Relaxed crystal structures

Zr3Cd (Pm-3m), relaxed in r2SCAN:
{"group": "Pm-3m", "cell": {"a": 4.452}, "sites": [["Zr", "3c", 0, 0.5, 0.5], ["Cd", "1a", 0, 0, 0]]}

BaCd (Pm-3m), relaxed in r2SCAN:
{"group": "Pm-3m", "cell": {"a": 4.238}, "sites": [["Ba", "1a", 0, 0, 0], ["Cd", "1b", 0.5, 0.5, 0.5]]}

Ti3Cd (Pm-3m), relaxed in r2SCAN:
{"group": "Pm-3m", "cell": {"a": 4.18}, "sites": [["Ti", "3c", 0, 0.5, 0.5], ["Cd", "1a", 0, 0, 0]]}

Rh3CdB (Pm-3m), relaxed in r2SCAN:
{"group": "Pm-3m", "cell": {"a": 4.107}, "sites": [["Rh", "3c", 0, 0.5, 0.5], ["Cd", "1a", 0, 0, 0], ["B", "1b", 0.5, 0.5, 0.5]]}

Rh3BeCd (Pm-3m), relaxed in r2SCAN:
{"group": "Pm-3m", "cell": {"a": 4.152}, "sites": [["Rh", "3c", 0, 0.5, 0.5], ["Cd", "1a", 0, 0, 0], ["Be", "1b", 0.5, 0.5, 0.5]]}
